Relaxed structures: amorphous SiO2/HfO2 with an oxide layer of 50% P and 50% Sn

Each slab has the added oxide between SiO2 below and HfO2 above. Learned potentials melted, quenched and relaxed it. DFT then relaxed only its middle, for up to 12 steps.

A slab (Hf24O114P4Si24Sn4), relaxed in r2SCAN:
170
Lattice="10.5 0 0 0 10.5 0 0 0 30" pbc="T T F"
O 9.397 2.346 5.317
O 8.346 4.826 5.324
O 0.727 4.237 5.35
Si 9.644 3.925 5.718
O 1.41 1.772 5.786
O 10.32 10.194 5.807
O 6.551 6.678 5.93
O 3.377 3.662 5.994
Si 10.37 1.303 6.103
Si 1.814 3.294 6.197
O 2.364 9.515 6.311
Si 7.235 5.285 6.44
O 4.699 8.564 6.535
O 6.019 4.172 6.585
Si 0.819 9.331 6.762
O 4.219 6.012 6.855
Si 5.361 7.169 6.922
Si 4.443 4.417 6.978
O 0.429 7.787 7.091
O 9.6 4.135 7.305
Si 3.451 9.07 7.44
O 9.992 1.498 7.684
O 1.483 3.366 7.795
O 8.161 8.487 7.778
O 7.773 5.666 7.95
O 2.749 7.837 8.277
O 0.869 9.965 8.262
Si 0.24 4.218 8.424
Si 1.226 7.245 8.439
O 5.928 7.349 8.45
O 4.053 10.207 8.443
O 4.112 3.984 8.502
O 0.948 5.666 8.535
Si 7.536 7.154 8.557
Si 10.428 0.563 8.937
Si 7.987 9.288 9.222
O 6.573 10.053 9.28
O 9.077 10.386 9.559
O 0.479 7.929 9.663
Si 5.045 10.092 9.757
O 10.28 3.745 9.928
O 7.926 7.804 10.021
Si 4.109 3.925 10.084
O 0.688 1.089 10.225
O 2.988 2.681 10.316
O 5.563 3.353 10.496
O 4.671 8.841 10.701
O 4.979 0.849 10.79
O 3.818 5.073 11.19
Si 0.828 8.022 11.22
Si 10.325 3.429 11.55
O 2.205 8.861 11.494
Si 5.375 2.182 11.575
O 1.048 6.5 11.618
P 2.603 2.342 11.793
O 10.163 8.977 11.836
Si 3.724 8.642 11.998
Sn 0.201 0.368 12.078
O 9.652 2.05 12.091
O 1.471 3.349 12.069
O 2.156 0.993 12.285
O 6.632 2.264 12.531
O 3.988 2.568 12.508
O 9.859 4.63 12.497
O 4.022 7.198 12.624
Si 3.918 5.603 12.776
O 3.992 9.691 13.204
Sn 0.763 5.723 13.386
O 6.998 10.33 13.442
O 5.257 5.149 13.627
O 2.641 5.17 13.666
Si 7.054 1.396 13.815
O 0.17 10.266 14.044
O 0.916 7.621 14.053
O 8.825 8.179 14.457
Si 10.412 8.75 14.548
Sn 5.337 9.913 14.56
O 8.166 2.024 14.755
O 5.73 1.358 14.953
O 7.399 6.139 15.006
Si 5.939 5.227 15.11
O 10.249 5.373 15.123
O 6.311 8.271 15.07
P 7.661 7.622 15.329
O 6.351 3.844 15.775
O 3.984 9.86 16.143
O 10.388 3.155 16.206
O 5.002 6.051 16.159
O 0.29 8.904 16.207
Hf 7.1 2.113 16.481
P 10.292 4.711 16.475
Sn 2.055 9.709 16.504
O 8.101 7.894 16.774
O 1.28 0.978 16.947
O 9.022 0.971 16.902
Si 10.382 1.804 17.099
O 6.662 0.032 17.179
O 1.057 5.106 17.243
O 9.033 4.974 17.285
Hf 8.442 9.646 17.784
Hf 4.762 6.17 18.074
O 7.323 2.882 18.3
O 4.129 4.206 18.27
O 5.465 8.138 18.335
O 2.785 9.736 18.41
Hf 4.923 10.077 18.362
O 10.48 2.122 18.681
O 2.936 6.932 18.728
O 10.038 7.037 18.91
O 10.187 9.894 18.866
O 3 2.006 19.045
O 6.524 6.035 19.057
Hf 1.277 5.745 19.177
Hf 1.378 0.603 19.341
Hf 8.487 5.53 19.255
O 5.641 1.02 19.408
P 3.532 3.395 19.463
O 7.876 9.066 19.577
O 10.271 4.611 19.814
O 2.37 4.243 19.992
Hf 6.594 2.577 20.141
Hf 6.326 7.811 20.319
O 4.692 9.33 20.343
Hf 3.035 8.193 20.45
Hf 10.025 8.378 20.369
Hf 9.747 2.807 20.503
O 4.671 3.287 20.481
O 8.015 4.07 20.527
O 1.376 9.442 20.602
O 8.219 1.502 20.846
O 0.908 1.606 20.935
O 4.607 6.806 20.86
O 1.199 6.93 20.858
O 8.238 6.914 20.85
O 2.908 2.754 22.518
O 6.408 2.756 22.519
O 9.902 2.758 22.52
O 2.907 8.006 22.53
O 6.409 8.008 22.531
O 9.9 8.01 22.532
O 2.909 0.228 22.715
O 6.41 0.228 22.718
O 9.909 0.23 22.718
O 2.91 5.481 22.722
O 6.412 5.481 22.723
O 9.91 5.483 22.726
Hf 1.159 1.344 23.001
Hf 4.661 1.343 23.001
Hf 8.159 1.346 23.004
Hf 1.16 6.596 23.015
Hf 4.662 6.595 23.015
Hf 8.159 6.599 23.018
Hf 2.91 4.005 24.104
Hf 6.411 4.005 24.106
Hf 9.91 4.007 24.107
Hf 2.91 9.261 24.11
Hf 6.41 9.261 24.113
Hf 9.909 9.263 24.114
O 1.159 2.713 24.472
O 4.66 2.712 24.473
O 8.158 2.713 24.479
O 1.163 5.153 24.538
O 4.66 5.152 24.537
O 8.161 5.154 24.539
O 1.157 7.967 24.485
O 4.659 7.966 24.487
O 8.157 7.967 24.493
O 1.161 10.408 24.532
O 4.658 10.408 24.533
O 8.16 10.41 24.535

A slab (Hf24O114P4Si24Sn4), relaxed in r2SCAN:
170
Lattice="10.5 0 0 0 10.5 0 0 0 30" pbc="T T F"
O 6.332 1.3 5.248
O 9.19 0.723 5.269
O 3.861 0.31 5.412
O 1.359 10.039 5.495
O 3.289 8.157 5.675
O 3.444 5.372 5.828
Si 7.74 1.018 6.023
Si 10.483 0.13 6.14
Si 4.929 1.329 6.102
Si 2.856 9.693 6.058
O 4.402 2.863 6.182
Si 3.821 6.833 6.454
O 5.456 6.79 6.472
O 7.414 4.981 6.741
O 1.947 3.514 6.827
Si 3.469 4.04 6.777
O 8.003 7.577 6.838
O 7.447 10.14 6.804
O 0.426 1.409 7.01
O 7.867 2.301 7.009
O 9.841 3.925 6.976
O 9.927 9.384 7.013
Si 6.879 6.454 7.166
Si 0.567 2.962 7.402
Si 8.284 3.799 7.437
Si 8.409 9.022 7.442
O 5.157 0.792 7.636
O 3.045 9.826 7.688
O 3.082 6.84 7.933
O 3.98 4.497 8.283
O 5.314 8.679 8.456
Si 4.472 10.071 8.461
O 6.716 6.516 8.785
O 0.556 2.949 9.02
O 8.104 3.951 9.029
O 8.279 9.181 9.034
Si 3.484 5.805 9.132
Si 5.748 7.562 9.568
O 4.277 10.491 9.982
O 2.357 5.295 10.14
O 4.528 6.628 10.074
O 2.512 1.883 10.453
Si 0.98 2.399 10.463
Si 7.605 3.746 10.539
O 6.011 3.385 10.649
Si 7.959 9.003 10.607
O 6.458 8.388 10.755
O 0.043 1.179 10.973
Si 3.523 0.816 11.128
O 8.36 2.499 11.239
O 8.883 7.875 11.244
O 0.394 6.344 11.328
O 8.191 10.403 11.361
O 0.822 3.665 11.475
O 7.877 5.025 11.512
Si 1.438 5.152 11.451
Si 9.112 1.171 11.75
O 4.634 1.572 12.02
O 2.736 10.278 12.04
Si 5.303 3.023 12.067
Si 10.17 7.54 12.111
O 0.524 8.908 12.227
O 4.09 4.114 12.272
O 2.161 5.366 12.919
Si 1.852 9.375 13.008
O 9.345 1.203 13.347
O 6.271 3.218 13.339
Sn 7.689 4.553 13.418
P 3.487 4.82 13.524
O 2.599 8.052 13.507
O 9.821 6.985 13.574
O 4.409 5.969 13.909
O 5.652 8.842 14.023
O 9.253 3.728 14.116
O 1.471 10.314 14.311
Si 9.754 2.257 14.525
O 0.853 2.45 14.644
O 3.248 3.836 14.639
O 7.671 5.984 14.691
Sn 4.054 7.807 14.799
O 8.044 8.497 14.783
Si 8.872 7.058 14.879
P 6.597 8.768 15.241
O 3.556 9.721 15.581
P 2.09 10.119 15.74
O 9.156 1.812 15.968
O 5.967 7.545 15.995
Sn 1.781 3.356 16.081
O 6.648 9.989 16.116
O 9.752 7.053 16.183
O 5.166 1.641 16.323
O 1.286 5.171 16.287
O 1.292 9.026 16.415
O 1.911 0.918 16.536
O 3.376 7.014 16.496
O 5.452 4.203 16.777
Hf 1.151 7.022 16.836
P 4.842 2.882 17.141
O 3.259 2.934 17.404
Hf 5.791 0.206 17.844
Hf 5.097 6.777 17.814
Hf 9.196 1.976 17.904
O 0.653 3.008 18.033
O 5.519 8.755 18.306
O 3.792 0.102 18.434
O 7.662 0.762 18.565
O 5.333 2.419 18.564
O 8.1 3.431 18.598
Hf 2.134 1.21 18.667
O 0.862 7.217 18.695
O 0.125 0.688 18.817
O 6.888 6.203 18.769
O 4.521 5.074 19.009
O 3.771 7.395 19.211
Hf 6.345 4.07 19.416
Sn 0.523 3.733 20.046
Hf 4.043 9.262 20.015
O 5.687 0.003 20.231
O 2.129 10.238 20.219
O 9.829 5.235 20.26
O 1.848 2.289 20.438
Hf 7.344 0.947 20.626
O 1.997 5.143 20.575
Hf 0.541 6.815 20.563
Hf 7.312 6.849 20.619
Hf 3.833 6.012 20.673
Hf 0.244 0.492 20.845
O 9.647 2.377 20.88
O 6.357 2.702 20.947
O 6.014 5.327 21.036
O 8.974 10.296 20.973
O 9.245 7.651 21.061
O 5.731 7.963 21.06
O 2.441 7.73 21.164
O 0.588 1.338 22.718
O 4.085 1.339 22.72
O 7.587 1.338 22.72
O 0.589 6.589 22.723
O 4.086 6.588 22.724
O 7.584 6.59 22.723
O 0.586 3.86 22.911
O 4.086 3.861 22.916
O 7.587 3.861 22.914
O 0.586 9.11 22.914
O 4.089 9.113 22.913
O 7.585 9.11 22.917
Hf 2.335 2.743 23.204
Hf 5.836 2.743 23.204
Hf 9.336 2.742 23.204
Hf 2.337 7.993 23.207
Hf 5.835 7.991 23.21
Hf 9.336 7.992 23.208
Hf 0.587 0.077 24.3
Hf 4.088 0.077 24.301
Hf 7.587 0.076 24.302
Hf 0.587 5.326 24.302
Hf 4.086 5.326 24.305
Hf 7.586 5.326 24.303
O 2.335 1.366 24.677
O 5.837 1.361 24.671
O 9.336 1.362 24.673
O 2.334 4.175 24.731
O 5.837 4.171 24.733
O 9.337 4.173 24.731
O 2.336 6.617 24.679
O 5.833 6.612 24.679
O 9.336 6.613 24.677
O 2.338 9.427 24.73
O 5.835 9.421 24.738
O 9.337 9.423 24.734

A slab (Hf24O114P4Si24Sn4), relaxed in r2SCAN:
170
Lattice="10.5 0 0 0 10.5 0 0 0 30" pbc="T T F"
O 3.067 4.83 5.342
O 4.667 7.1 5.41
O 5.625 4.54 5.462
O 2.52 8.545 5.537
O 5.421 1.825 5.723
O 1.335 2.779 5.752
O 0.708 10.421 5.795
Si 4.436 5.567 5.856
O 0.04 7.7 5.872
O 4.965 9.688 5.855
O 9.241 5.176 5.983
Si 4.02 8.399 6.146
O 3.071 0.876 6.243
O 7.597 3.036 6.221
Si 5.995 3.208 6.327
Si 1.106 8.886 6.255
Si 1.522 1.25 6.357
Si 2.011 4.146 6.384
Si 4.64 0.647 6.489
Si 10.241 6.297 6.65
O 1.077 5.396 6.838
Si 8.636 4.002 6.952
O 4.352 5.691 7.477
O 9.753 3.099 7.693
O 2.792 3.655 7.737
O 3.855 8.33 7.776
O 1.115 1.322 7.902
O 5.402 3.393 7.851
O 1.316 8.785 7.881
O 5.012 0.699 8.073
O 7.817 4.798 8.108
O 9.558 6.74 8.069
Si 4.153 4.334 8.336
Si 10.461 2.067 8.711
Si 2.661 8.774 8.799
Si 8.626 5.834 9.038
O 9.518 0.89 9.281
O 3.003 10.236 9.388
Si 4.442 0.455 9.588
O 4.041 4.676 9.881
O 7.595 6.752 9.882
O 0.586 2.877 9.951
O 9.456 4.933 10.067
O 2.693 7.852 10.148
O 5.493 10.002 10.4
O 4.111 1.764 10.488
Si 9.519 0.211 10.751
O 10.465 9.383 10.867
O 8.018 10.234 10.933
Si 4.324 5.032 11.439
Si 7.081 6.62 11.425
O 5.78 5.707 11.549
O 0.071 6.693 11.534
Si 6.63 9.706 11.511
Si 0.471 2.682 11.552
Si 9.68 5.35 11.606
O 10.016 1.372 11.803
Si 2.965 7.727 11.765
O 6.796 8.132 11.914
Si 3.557 2.196 11.987
O 3.261 6.141 11.977
Si 0.139 8.242 12.017
O 1.957 2.45 12.068
O 4.261 3.647 12.254
O 10.35 4.031 12.264
O 8.262 5.832 12.254
O 4.081 8.635 12.542
O 1.657 8.294 12.569
O 6.428 0.07 12.866
O 3.866 1.062 13.055
O 9.526 8.555 13.116
Sn 3.671 9.865 14.043
Si 6.588 0.256 14.452
O 7.183 6.867 14.736
O 1.816 10.282 14.736
O 6.867 1.886 14.768
Sn 8.612 8.177 14.775
O 7.864 9.969 15.041
O 3.11 3.522 15.053
O 5.23 10.293 15.164
O 1.074 2.018 15.588
O 3.522 8.371 15.599
O 10.391 8.005 15.822
O 6.728 4.137 15.929
P 1.23 0.483 15.955
P 2.049 3.263 16.015
O 0.856 4.335 16.023
O 9.198 5.611 16.047
P 6.881 2.633 16.12
O 10.317 0.001 16.244
Hf 7.06 6.176 16.535
Sn 0.565 6.257 16.494
O 5.111 6.75 16.743
O 8.309 2.405 16.757
O 2.561 6.475 16.847
P 3.787 7.504 16.779
O 5.84 2 17.034
O 8.06 7.911 17.067
O 2.13 0.382 17.178
Hf 9.393 4.012 17.265
O 2.419 2.978 17.468
Hf 9.647 9.052 17.605
O 3.634 8.111 18.213
O 7.964 4.938 18.329
O 0.519 5.466 18.317
O 0.749 8.103 18.328
O 10.357 2.894 18.607
O 7.587 0.034 18.746
O 4.196 0.1 18.734
O 0.03 0.134 18.833
Sn 5.847 1.237 18.916
Hf 2.587 1.491 18.895
O 3.763 5.476 18.9
Hf 2.217 6.663 19.066
O 4.367 2.505 19.426
Hf 9.065 1.5 19.452
O 7.233 2.526 19.527
O 9.165 8.447 19.702
O 2.035 2.995 20.215
O 5.782 8.167 20.159
Hf 4.104 9.211 20.207
Hf 0.36 4.18 20.261
Hf 3.852 4.212 20.308
Hf 7.626 4.364 20.317
Hf 0.538 9.311 20.279
Hf 7.443 9.219 20.358
O 2.308 8.151 20.45
O 2.183 0.199 20.576
O 5.788 0.19 20.772
O 9.292 2.958 20.814
O 5.764 5.004 20.764
O 2.026 5.475 20.776
O 9.265 5.494 20.8
O 9.188 0.146 20.915
O 0.475 4.245 22.434
O 3.972 4.243 22.436
O 7.472 4.244 22.434
O 0.474 9.495 22.433
O 3.972 9.493 22.434
O 7.474 9.494 22.431
O 0.475 1.522 22.627
O 3.974 1.521 22.628
O 7.473 1.521 22.627
O 0.474 6.771 22.628
O 3.974 6.77 22.631
O 7.475 6.77 22.627
Hf 2.223 0.408 22.918
Hf 5.723 0.408 22.916
Hf 9.224 0.408 22.916
Hf 2.223 5.657 22.919
Hf 5.723 5.657 22.919
Hf 9.224 5.657 22.918
Hf 0.475 2.993 24.017
Hf 3.974 2.993 24.018
Hf 7.474 2.993 24.017
Hf 0.474 8.245 24.017
Hf 3.975 8.243 24.018
Hf 7.474 8.243 24.015
O 2.225 1.846 24.442
O 5.724 1.847 24.442
O 9.223 1.846 24.441
O 2.221 4.288 24.394
O 5.723 4.289 24.393
O 9.223 4.287 24.39
O 2.224 7.097 24.443
O 5.725 7.098 24.441
O 9.224 7.096 24.442
O 2.222 9.538 24.391
O 5.724 9.539 24.39
O 9.222 9.537 24.388

A slab (Hf24O114P4Si24Sn4), relaxed in r2SCAN:
170
Lattice="10.5 0 0 0 10.5 0 0 0 30" pbc="T T F"
O 4.816 9.271 5.287
O 5.303 1.534 5.413
O 2.946 6.941 5.51
O 7.318 10.379 5.498
O 1.127 8.597 5.601
O 5.71 4.229 5.714
Si 5.718 0.02 5.861
O 1.994 0.681 5.931
O 5.503 6.865 5.995
Si 4.252 7.87 6.003
O 0.053 6.23 6.077
O 7.854 5.862 6.213
Si 1.434 7.113 6.196
O 9.991 10.393 6.204
Si 5.011 2.874 6.295
O 3.381 3.003 6.261
O 0.699 2.908 6.371
Si 1.025 9.971 6.43
Si 8.499 0.38 6.51
O 8.59 2.023 6.488
Si 6.28 5.552 6.502
Si 2.096 2.129 6.687
Si 9.253 5.872 7.045
Si 9.8 2.844 7.218
O 5.594 0.103 7.484
O 3.852 8.416 7.47
O 9.397 4.352 7.584
O 5.571 2.79 7.84
O 1.685 7.072 7.816
O 1.512 9.627 7.96
O 8.112 10.235 7.954
O 6.005 5.307 8.103
O 2.183 1.842 8.291
O 9.069 6.907 8.309
Si 2.499 8.381 8.351
O 10.091 1.973 8.554
Si 6.66 10.375 8.666
Si 5.738 3.947 8.979
O 6.217 9.011 9.348
Si 0.961 1.707 9.362
O 6.749 1.044 9.768
O 4.347 3.96 9.843
Si 9.242 7.204 9.912
O 3.003 8.245 9.921
O 6.916 3.793 10.059
O 0.806 0.334 10.21
O 1.192 2.95 10.334
O 10.365 8.355 10.255
O 9.546 5.776 10.583
O 7.932 7.71 10.711
Si 6.603 8.582 10.846
O 3.336 5.956 11.153
Si 3.768 7.502 11.185
Si 0.356 9.61 11.166
Si 7.169 0.978 11.331
Si 3.958 4.477 11.341
O 5.372 7.642 11.251
O 8.694 1.501 11.55
Si 6.714 3.707 11.677
O 6.83 9.931 11.765
Si 1.295 3.198 11.91
O 6.351 2.161 12.101
O 2.865 3.578 12.147
O 5.388 4.537 12.143
Si 9.413 5.199 12.09
O 1.663 9.258 12.063
O 8.093 4.251 12.291
O 0.329 4.424 12.285
O 9.874 10.044 12.377
O 0.7 1.87 12.633
O 3.489 8.005 12.744
Si 9.73 1.131 12.773
O 9.342 6.309 13.232
P 2.126 8.483 13.338
O 1.262 7.268 13.574
O 9.193 1.481 14.234
O 2.317 9.37 14.526
Sn 0.059 6.005 14.741
O 0.231 4.044 14.824
O 4.617 2.869 15.33
Sn 6.665 3.306 15.449
O 1.46 1.275 15.742
Hf 10.367 2.299 15.756
O 8.886 6.133 15.876
O 1.325 6.408 16.162
O 4.134 0.642 16.466
Sn 2.211 10.183 16.527
P 4.463 2.114 16.673
O 8.054 9.27 16.754
O 6.747 7.009 16.92
O 0.137 9.462 16.938
O 9.206 1.034 17.026
O 3.306 8.604 17.044
P 7.975 6.114 17.071
O 5.932 2.368 17.283
O 7.48 4.637 17.299
P 9.267 10.031 17.307
O 0.039 3.431 17.392
Hf 2.716 6.664 17.403
O 4.171 5.244 17.526
O 3.412 2.709 17.611
O 8.654 6.726 18.333
Hf 6.957 8.452 18.428
O 2.278 0.016 18.659
O 5.089 7.613 18.793
O 1.936 5.173 18.907
O 8.893 9.795 18.862
O 5.619 10.049 18.944
O 5.451 5.097 19.038
O 2.123 7.709 18.999
Hf 7.017 3.692 19.207
Sn 3.657 3.922 19.219
Hf 3.712 9.046 19.246
Hf 0.36 3.702 19.28
O 8.932 4.367 19.478
O 7.524 1.89 19.924
O 10.402 1.854 19.906
O 5.149 2.721 19.922
O 2.19 2.791 20.029
O 7.204 7.477 20.276
Hf 1.764 0.885 20.406
Hf 8.996 0.532 20.496
Hf 5.693 0.869 20.467
Hf 8.923 6.217 20.46
Hf 1.772 6.513 20.597
Hf 5.333 6.528 20.561
O 10.477 7.37 20.55
O 3.716 0.005 20.844
O 7.002 4.917 20.935
O 3.674 5.104 20.928
O 3.685 7.739 20.906
O 0.304 4.936 21.02
O 0.264 10.164 21.049
O 7.222 10.164 21.079
O 1.945 0.908 22.636
O 5.441 0.904 22.637
O 8.945 0.903 22.642
O 1.947 6.158 22.644
O 5.443 6.154 22.647
O 8.942 6.154 22.646
O 1.94 3.631 22.838
O 5.441 3.63 22.838
O 8.946 3.627 22.837
O 1.941 8.882 22.841
O 5.444 8.877 22.837
O 8.942 8.878 22.833
Hf 0.192 4.742 23.131
Hf 3.691 4.744 23.131
Hf 7.194 4.744 23.129
Hf 0.191 9.994 23.123
Hf 3.694 9.992 23.124
Hf 7.192 9.993 23.123
Hf 1.942 2.155 24.223
Hf 5.441 2.157 24.221
Hf 8.943 2.158 24.224
Hf 1.942 7.408 24.228
Hf 5.443 7.406 24.228
Hf 8.943 7.41 24.226
O 0.2 0.862 24.596
O 3.694 0.862 24.596
O 7.185 0.865 24.593
O 7.194 3.304 24.649
O 0.199 6.114 24.6
O 3.693 6.111 24.606
O 7.194 6.114 24.602
O 3.694 8.552 24.649
O 7.193 8.555 24.649
O 0.19 3.302 24.656
O 3.688 3.302 24.652
O 0.188 8.555 24.65

A slab (Hf24O114P4Si24Sn4), relaxed in r2SCAN:
170
Lattice="10.5 0 0 0 10.5 0 0 0 30" pbc="T T F"
O 3.835 1.949 5.336
O 5.42 7.312 5.334
O 4.566 9.791 5.418
O 7.179 9.641 5.496
O 4.214 4.76 5.583
O 2.009 0.063 5.769
O 0.617 8.298 5.826
O 9.753 10.49 5.827
O 2.869 7.014 5.873
Si 5.799 8.831 5.901
Si 3.579 0.453 5.979
O 0.619 5.64 5.962
Si 4.319 6.324 6.078
O 7.817 1.751 6.185
Si 3.627 3.347 6.181
Si 8.202 0.136 6.308
Si 0.658 9.84 6.324
O 2.006 3.444 6.359
Si 1.352 7.005 6.422
O 9.778 3.491 6.47
Si 0.667 4.243 6.792
Si 8.435 2.931 7.17
O 5.976 8.555 7.494
O 3.978 0.544 7.557
O 4.425 3.103 7.577
O 7.401 4.099 7.693
O 4.625 6.351 7.681
O 0.725 9.852 7.933
O 8.092 10.269 7.902
O 1.272 7.04 8.055
Si 4.677 1.736 8.416
O 0.771 4.534 8.39
O 8.822 2.155 8.536
Si 5.634 7.336 8.507
O 6.238 1.427 8.74
Si 7.788 0.97 8.951
O 6.863 6.361 8.956
Si 7.057 4.761 9.164
Si 0.974 5.9 9.219
O 2.648 9.123 9.395
Si 1.104 9.644 9.472
O 3.7 1.854 9.711
O 4.981 7.915 9.836
O 5.7 4.188 9.874
O 10.053 6.27 9.93
O 10.282 8.796 9.867
O 8.223 4.41 10.251
O 2.068 5.787 10.425
Si 3.899 8.939 10.415
O 7.975 0.536 10.47
O 1.135 0.174 10.747
Si 9.885 7.592 10.817
O 4.709 10.294 10.816
Si 4.103 1.275 11.166
Si 5.33 3.997 11.459
O 8.376 7.82 11.458
O 3.224 8.28 11.703
O 4.998 2.455 11.768
Si 8.217 4.038 11.839
O 4.115 4.963 11.866
Si 2.522 5.273 11.946
Si 8.124 0.991 12.013
O 8.765 2.498 12.017
O 0.418 7.582 12.038
Si 1.53 0.341 12.338
O 3.018 0.996 12.316
O 6.678 4.286 12.328
O 1.674 3.978 12.352
Si 1.91 7.957 12.574
O 8.866 10.028 12.578
O 9.151 5.03 12.725
P 8.086 8.662 12.751
O 6.816 1.122 12.889
O 0.576 1.386 13.048
O 6.627 8.905 12.995
O 2.332 6.467 13.097
O 1.601 9.431 13.214
O 8.671 7.829 13.932
Sn 1.051 3.054 13.995
Hf 6.26 0.03 14.456
Sn 9.295 5.705 14.552
O 2.875 2.923 14.866
O 0.58 4.868 14.929
O 7.953 10.178 15.229
O 10.379 2.389 15.418
O 4.923 4.182 15.55
O 8.14 4.388 15.564
O 4.897 9.749 15.628
O 10.232 7.1 15.658
O 5.952 1.614 15.751
P 3.564 3.635 16.039
Hf 8.974 8.766 16.029
O 0.292 9.625 16.175
Hf 6.613 3.402 16.361
O 2.488 0.103 16.541
O 2.751 4.804 16.603
O 2.236 8.009 16.603
Sn 1.187 6.066 16.67
O 7.794 7.375 16.901
P 1.609 9.421 16.87
Hf 4.428 0.528 17
Hf 9.838 3.256 17.041
O 3.835 2.596 17.156
O 8.09 2.343 17.613
O 10.197 5.141 17.628
O 8.704 9.608 17.913
O 6.143 4.408 18.041
O 0.59 2.48 18.282
O 1.403 9.363 18.43
O 4.136 9.514 18.442
O 5.796 1.107 18.543
O 4.486 6.289 18.568
O 1.636 6.42 18.633
Sn 7.936 7.747 18.799
Hf 7.902 0.674 18.87
P 5.616 5.418 19.094
Hf 3.085 7.812 19.087
O 6.811 6.264 19.587
O 6.993 9.268 19.749
O 9.587 7.641 19.878
O 9.54 0.799 19.987
Hf 0.29 5.91 20.11
Hf 5.394 2.404 20.201
Hf 0.439 2.766 20.209
O 9.618 4.294 20.189
O 5.187 4.476 20.24
Hf 0.449 9.821 20.222
Hf 5.088 9.841 20.258
O 1.649 4.381 20.645
O 1.634 8.067 20.645
O 4.259 8.127 20.61
O 1.511 0.921 20.67
O 4.151 1.086 20.68
O 6.979 1.262 20.675
O 0.496 2.735 22.319
O 5.741 2.751 22.317
O 0.5 6.238 22.32
O 5.745 6.241 22.317
O 0.493 9.744 22.313
O 5.743 9.738 22.31
O 3.02 2.745 22.517
O 8.27 2.744 22.512
O 3.023 6.242 22.513
O 8.275 6.239 22.507
O 3.02 9.743 22.505
O 8.267 9.74 22.516
Hf 1.905 0.992 22.799
Hf 7.157 0.993 22.799
Hf 1.907 4.493 22.805
Hf 7.154 4.493 22.802
Hf 1.907 7.993 22.797
Hf 7.156 7.988 22.798
Hf 4.491 2.744 23.903
Hf 9.741 2.74 23.901
Hf 4.492 6.243 23.903
Hf 9.74 6.239 23.9
Hf 4.491 9.742 23.893
Hf 9.743 9.739 23.898
O 0.534 0.988 24.273
O 3.344 0.991 24.324
O 5.783 0.994 24.265
O 8.594 0.993 24.326
O 0.534 4.488 24.274
O 3.343 4.496 24.334
O 5.785 4.496 24.277
O 8.593 4.493 24.328
O 0.534 7.995 24.267
O 3.344 7.996 24.324
O 5.785 7.993 24.27
O 8.594 7.986 24.326
